Relaxed surfaces of YNbC2 (Pnma)

Miller indices refer to the conventional cell with roughly a = 5.8 Å, b = 3.5 Å, c = 10.9 Å. A slab's termination, or an adsorbate's site, needn't be the most stable one. Unless it was free, the lattice is the bulk crystal's, which may come from another functional.

A (101) slab with NbY5 beyond the crystal's formula (14 C, 8 Nb and 12 Y atoms), relaxed in r2SCAN:
34
Lattice="3.5031 0 0 0 12.4881 0 0 0 27.8209" pbc="T T F"
Y 2.627 1.143 7.771
Y 0.876 7.909 8.729
Y 2.627 4.718 9.177
C 2.627 0.954 10.061
C 2.627 6.962 10.131
Y 0.876 11.411 10.089
Nb 0.876 2.123 10.498
C 0.876 4.23 10.69
Nb 2.627 8.841 11.358
Nb 0.876 6.294 11.458
C 2.627 10.926 11.723
Nb 2.627 0.507 12.397
C 0.876 8.299 12.47
C 0.876 1.792 12.567
Y 2.627 3.844 12.768
C 0.876 5.483 13.427
Y 0.876 10.521 13.631
Y 2.627 7.267 14.19
C 2.627 12.306 14.393
Y 0.876 1.456 15.053
C 2.627 3.509 15.254
Nb 0.876 4.793 15.423
C 2.627 9.489 15.351
C 0.876 6.863 16.098
Nb 2.627 11.495 16.363
Nb 0.876 8.947 16.463
C 2.627 1.071 17.131
Nb 2.627 3.177 17.322
Y 2.627 6.378 17.731
C 0.876 10.827 17.69
C 0.876 4.346 17.759
Y 0.876 0.582 18.643
Y 2.627 9.88 19.092
Y 0.876 4.158 20.05

A (101) slab with NbY9 beyond the crystal's formula (30 C, 16 Nb and 24 Y atoms), relaxed in r2SCAN:
70
Lattice="7.0061 0 0 0 12.4881 0 0 0 27.8209" pbc="T T F"
Y 2.712 1.38 7.751
Y 6.051 1.381 7.754
C 4.382 2.78 8.266
Y 0.875 7.876 8.714
Y 4.38 7.935 8.733
Y 6.078 4.674 9.149
Y 2.68 4.673 9.155
C 6.146 0.942 10.066
C 2.609 0.953 10.062
C 2.635 6.947 10.128
C 6.123 6.952 10.122
Y 0.875 11.407 10.1
Y 4.381 11.399 10.085
Nb 4.383 2.151 10.367
Nb 0.871 2.11 10.516
C 0.875 4.213 10.649
C 4.381 4.274 10.8
Nb 0.869 6.282 11.441
Nb 4.386 6.284 11.448
Nb 2.633 8.841 11.355
Nb 6.125 8.841 11.359
C 2.635 10.918 11.701
C 6.122 10.928 11.726
Nb 2.663 0.519 12.397
Nb 6.094 0.524 12.403
C 0.876 8.296 12.454
C 4.38 8.302 12.479
C 0.877 1.773 12.563
C 4.377 1.797 12.588
Y 2.649 3.838 12.751
Y 6.111 3.842 12.763
C 0.877 5.476 13.412
C 4.378 5.509 13.466
Y 0.878 10.534 13.625
Y 4.378 10.517 13.636
Y 2.628 7.271 14.185
Y 6.128 7.255 14.196
C 2.628 12.28 14.355
C 6.129 12.312 14.409
Y 0.895 1.458 15.058
Y 4.357 1.463 15.07
C 2.629 3.504 15.233
C 6.129 3.527 15.258
C 2.626 9.487 15.342
Nb 0.912 4.776 15.418
Nb 4.343 4.782 15.424
C 6.13 9.492 15.367
C 0.884 6.861 16.095
C 4.371 6.871 16.12
Nb 2.62 11.505 16.373
Nb 6.137 11.506 16.379
Nb 0.881 8.947 16.462
Nb 4.373 8.948 16.466
C 2.625 1.026 17.021
C 6.131 1.087 17.172
Nb 6.135 3.191 17.305
Nb 2.623 3.149 17.454
Y 2.625 6.389 17.736
Y 6.131 6.382 17.721
C 0.883 10.836 17.699
C 4.371 10.842 17.693
C 4.397 4.348 17.759
C 0.86 4.359 17.755
Y 0.928 0.626 18.672
Y 4.326 0.627 18.666
Y 2.626 9.853 19.088
Y 6.131 9.912 19.107
C 2.624 2.52 19.555
Y 0.955 3.92 20.067
Y 4.294 3.92 20.07

A (101) slab with NbY3 beyond the crystal's formula (14 C, 8 Nb and 10 Y atoms), relaxed in r2SCAN:
32
Lattice="3.5031 0 0 0 12.4881 0 0 0 26.0628" pbc="T T F"
Y 0.876 5.257 7.818
Y 2.627 2.161 8.284
C 2.627 4.35 9.238
Y 0.876 8.843 9.217
C 2.627 10.881 9.223
C 0.876 1.573 9.724
Nb 0.876 11.965 9.663
Nb 2.627 6.222 10.455
Nb 0.876 3.695 10.553
C 2.627 8.314 10.837
C 0.876 5.661 11.583
Nb 2.627 10.33 11.584
C 0.876 11.623 11.696
Y 2.627 1.208 11.858
C 0.876 2.818 12.511
Y 0.876 7.865 12.773
Y 2.627 4.623 13.29
C 2.627 9.67 13.552
Y 0.876 11.28 14.205
C 2.627 0.865 14.367
Nb 0.876 2.158 14.479
C 2.627 6.827 14.479
C 0.876 4.175 15.226
Nb 2.627 8.793 15.51
Nb 0.876 6.266 15.608
C 2.627 10.915 16.339
Nb 2.627 0.523 16.4
C 0.876 1.607 16.84
Y 2.627 3.645 16.846
C 0.876 8.138 16.824
Y 0.876 10.328 17.779
Y 2.627 7.231 18.244

A (101) slab with Y2 beyond the crystal's formula (16 C, 8 Nb and 10 Y atoms), relaxed in r2SCAN:
34
Lattice="3.5031 0 0 0 12.4881 0 0 0 26.0628" pbc="T T F"
Y 0.876 5.511 7.771
Y 2.627 2.097 8.275
C 2.627 6.943 8.381
Y 0.876 8.705 9.166
C 2.627 10.83 9.236
C 2.627 4.174 9.38
Nb 0.876 11.893 9.649
C 0.876 1.507 9.671
Nb 2.627 6.267 10.43
Nb 0.876 3.693 10.521
C 2.627 8.314 11.019
C 0.876 5.677 11.51
Nb 2.627 10.307 11.605
C 0.876 11.593 11.699
Y 2.627 1.168 11.848
C 0.876 2.789 12.436
Y 0.876 7.852 12.798
Y 2.627 4.636 13.265
C 2.627 9.699 13.627
Y 0.876 11.32 14.214
C 2.627 0.895 14.364
Nb 0.876 2.181 14.458
C 2.627 6.811 14.553
C 0.876 4.174 15.044
Nb 2.627 8.795 15.542
Nb 0.876 6.221 15.633
Nb 2.627 0.595 16.414
C 2.627 10.981 16.392
C 0.876 8.314 16.683
C 0.876 1.658 16.827
Y 2.627 3.784 16.897
C 0.876 5.545 17.682
Y 0.876 10.391 17.788
Y 2.627 6.977 18.292

A (101) slab with NbY7 beyond the crystal's formula (34 C, 18 Nb and 24 Y atoms), relaxed in r2SCAN:
76
Lattice="3.5031 0 0 0 24.9762 0 0 0 28.5428" pbc="T T F"
Nb 2.627 7.85 7.74
C 0.876 9.091 7.779
Y 2.627 10.893 8.096
Y 2.627 23.721 8.121
C 0.876 0.109 8.661
Y 0.876 5.366 9.009
Y 0.876 17.765 9.089
Y 2.627 1.872 9.497
C 2.627 7.012 9.517
Y 2.627 14.554 9.525
Y 0.876 8.727 10.358
C 2.627 4.18 10.544
C 2.627 10.82 10.45
C 2.627 16.787 10.502
Y 0.876 21.207 10.482
C 2.627 23.215 10.458
Nb 0.876 24.442 10.726
Nb 0.876 11.949 10.859
C 0.876 14.05 11.019
C 0.876 1.57 11.177
Nb 0.876 3.612 11.732
Nb 2.627 6.214 11.653
Nb 2.627 18.669 11.727
Nb 0.876 16.126 11.802
C 2.627 20.744 12.111
C 2.627 8.292 12.175
C 0.876 5.682 12.754
Nb 2.627 10.318 12.777
C 0.876 18.13 12.84
Nb 2.627 22.844 12.791
C 0.876 11.605 12.921
C 0.876 24.063 12.943
Y 2.627 1.174 13.096
Y 2.627 13.676 13.125
C 0.876 2.881 13.774
C 0.876 15.298 13.754
Y 0.876 7.854 13.984
Y 0.876 20.345 14.012
Y 2.627 4.631 14.531
Y 2.627 17.122 14.558
C 2.627 9.678 14.789
C 2.627 22.095 14.769
Y 0.876 11.3 15.418
Y 0.876 23.802 15.446
C 2.627 0.913 15.6
C 2.627 13.372 15.622
C 2.627 6.846 15.703
Nb 0.876 2.133 15.751
Nb 0.876 14.658 15.766
C 2.627 19.294 15.788
C 0.876 4.232 16.432
C 0.876 16.684 16.368
Nb 2.627 8.85 16.741
Nb 0.876 6.307 16.816
Nb 2.627 21.364 16.811
Nb 0.876 18.762 16.89
C 2.627 23.406 17.366
C 2.627 10.926 17.524
Nb 2.627 13.027 17.684
Nb 2.627 0.535 17.817
C 0.876 8.189 18.041
C 0.876 20.796 17.999
C 0.876 1.762 18.085
Y 2.627 3.769 18.061
C 0.876 14.156 18.092
Y 2.627 16.249 18.184
Y 0.876 10.422 19.017
C 0.876 17.965 19.026
Y 0.876 23.104 19.046
Y 2.627 7.212 19.453
Y 2.627 19.61 19.534
C 2.627 24.868 19.882
Y 0.876 1.255 20.422
Y 0.876 14.084 20.447
C 2.627 15.885 20.764
Nb 0.876 17.126 20.803

A (101) slab with Y4 beyond the crystal's formula (16 C, 8 Nb and 12 Y atoms), relaxed in r2SCAN:
36
Lattice="3.5031 0 0 0 12.4881 0 0 0 27.8209" pbc="T T F"
Y 2.627 1.432 7.739
C 0.876 2.789 8.291
Y 0.876 7.915 8.731
Y 2.627 4.578 9.119
C 2.627 0.906 10.068
C 2.627 6.924 10.122
Y 0.876 11.383 10.096
Nb 0.876 2.144 10.34
C 0.876 4.247 10.812
Nb 0.876 6.254 11.424
Nb 2.627 8.835 11.367
C 2.627 10.909 11.72
Nb 2.627 0.535 12.401
C 0.876 8.299 12.463
C 0.876 1.754 12.562
Y 2.627 3.827 12.745
C 0.876 5.508 13.451
Y 0.876 10.529 13.625
Y 2.627 7.26 14.196
C 2.627 12.28 14.37
Y 0.876 1.474 15.075
C 2.627 3.546 15.259
Nb 0.876 4.765 15.42
C 2.627 9.489 15.358
C 0.876 6.879 16.101
Nb 2.627 11.535 16.397
Nb 0.876 8.953 16.454
C 2.627 1.053 17.009
Nb 2.627 3.157 17.481
Y 2.627 6.405 17.725
C 0.876 10.865 17.699
C 0.876 4.394 17.753
Y 0.876 0.722 18.702
Y 2.627 9.874 19.09
C 2.627 2.512 19.53
Y 0.876 3.868 20.082

A (101) slab with Nb2Y8 beyond the crystal's formula (32 C, 18 Nb and 24 Y atoms), relaxed in r2SCAN:
74
Lattice="3.5031 0 0 0 24.9762 0 0 0 28.5428" pbc="T T F"
Nb 2.627 7.865 7.73
C 0.876 9.108 7.773
Y 2.627 10.904 8.091
Y 2.627 23.405 8.169
Y 0.876 5.358 8.994
Y 0.876 17.772 9.103
C 2.627 7.015 9.5
Y 2.627 14.563 9.527
Y 2.627 1.99 9.559
Y 0.876 8.733 10.349
C 2.627 10.83 10.445
C 2.627 16.795 10.506
Y 0.876 21.221 10.489
C 2.627 23.229 10.463
C 2.627 4.199 10.558
Nb 0.876 11.956 10.856
Nb 0.876 24.404 10.869
C 0.876 14.056 11.019
C 0.876 1.55 11.052
Nb 2.627 6.218 11.634
Nb 2.627 18.666 11.739
Nb 0.876 3.65 11.763
Nb 0.876 16.126 11.811
C 2.627 20.743 12.134
C 2.627 8.304 12.164
C 0.876 5.685 12.748
Nb 2.627 10.322 12.772
Nb 2.627 22.817 12.789
C 0.876 11.609 12.917
C 0.876 18.128 12.853
C 0.876 24.101 12.95
Y 2.627 1.184 13.115
Y 2.627 13.677 13.125
C 0.876 2.856 13.742
C 0.876 15.295 13.758
Y 0.876 7.858 13.97
Y 0.876 20.331 14.026
Y 2.627 4.645 14.517
Y 2.627 17.118 14.572
C 2.627 9.681 14.785
C 2.627 22.12 14.8
Y 0.876 11.299 15.417
Y 0.876 23.792 15.428
C 2.627 0.875 15.592
C 2.627 13.367 15.626
C 2.627 6.848 15.689
Nb 0.876 2.159 15.754
Nb 0.876 14.654 15.771
C 2.627 19.291 15.795
C 0.876 4.233 16.408
C 0.876 16.672 16.379
Nb 2.627 8.851 16.732
Nb 0.876 6.31 16.804
Nb 2.627 21.326 16.78
Nb 0.876 18.758 16.909
C 2.627 10.92 17.524
C 2.627 23.426 17.491
Nb 2.627 0.572 17.674
Nb 2.627 13.02 17.686
C 0.876 8.182 18.037
C 0.876 20.777 17.985
C 0.876 1.747 18.079
Y 2.627 3.755 18.054
C 0.876 14.147 18.098
Y 2.627 16.244 18.194
Y 0.876 10.413 19.016
C 0.876 17.961 19.043
Y 0.876 22.987 18.984
Y 2.627 7.205 19.44
Y 2.627 19.618 19.549
Y 0.876 1.571 20.374
Y 0.876 14.073 20.452
C 2.627 15.868 20.77
Nb 0.876 17.111 20.813

A (101) slab with Y8 beyond the crystal's formula (32 C, 16 Nb and 24 Y atoms), relaxed in r2SCAN:
72
Lattice="7.0061 0 0 0 12.4881 0 0 0 27.8209" pbc="T T F"
Y 2.719 1.37 7.753
Y 6.031 1.359 7.751
C 4.385 2.775 8.259
Y 0.796 8.026 8.69
Y 4.461 8.052 8.697
Y 6.07 4.65 9.142
Y 2.683 4.654 9.159
C 6.147 9.563 9.22
Y 4.462 11.338 10.045
C 6.137 0.906 10.068
C 2.611 0.96 10.068
Y 0.802 11.335 10.079
C 6.122 6.842 10.223
C 2.635 6.916 10.2
Nb 4.382 2.125 10.37
Nb 0.863 2.077 10.506
C 0.878 4.179 10.617
C 4.377 4.252 10.794
Nb 0.868 6.275 11.407
Nb 4.389 6.282 11.418
Nb 2.63 8.834 11.354
Nb 6.134 8.861 11.357
C 2.636 10.906 11.682
C 6.122 10.943 11.863
Nb 2.662 0.49 12.39
Nb 6.094 0.516 12.431
C 0.903 8.29 12.455
C 4.352 8.308 12.457
C 0.885 1.756 12.557
C 4.371 1.779 12.585
Y 2.653 3.826 12.745
Y 6.104 3.823 12.765
C 0.874 5.442 13.357
C 4.385 5.514 13.455
Y 0.877 10.524 13.637
Y 4.378 10.517 13.632
Y 2.628 7.272 14.189
Y 6.129 7.265 14.184
C 2.621 12.274 14.366
C 6.132 12.346 14.464
Y 0.902 1.477 15.056
Y 4.353 1.474 15.076
C 2.635 3.522 15.236
C 6.121 3.544 15.263
Nb 0.912 4.784 15.39
Nb 4.344 4.81 15.431
C 2.654 9.48 15.364
C 6.103 9.498 15.366
C 0.885 6.846 15.958
C 4.37 6.882 16.138
Nb 2.617 11.507 16.402
Nb 6.138 11.513 16.413
Nb 0.872 8.928 16.464
Nb 4.376 8.954 16.466
C 2.629 1.048 17.027
C 6.128 1.122 17.203
Nb 6.143 3.223 17.315
Nb 2.624 3.175 17.451
C 0.884 10.946 17.598
C 4.372 10.873 17.621
Y 6.204 6.453 17.742
C 4.395 4.34 17.753
C 0.869 4.394 17.753
Y 2.544 6.45 17.776
C 0.859 8.226 18.601
Y 4.323 0.646 18.662
Y 0.936 0.651 18.679
Y 2.545 9.737 19.124
Y 6.21 9.763 19.131
C 2.622 2.525 19.561
Y 0.975 3.941 20.07
Y 4.287 3.931 20.068
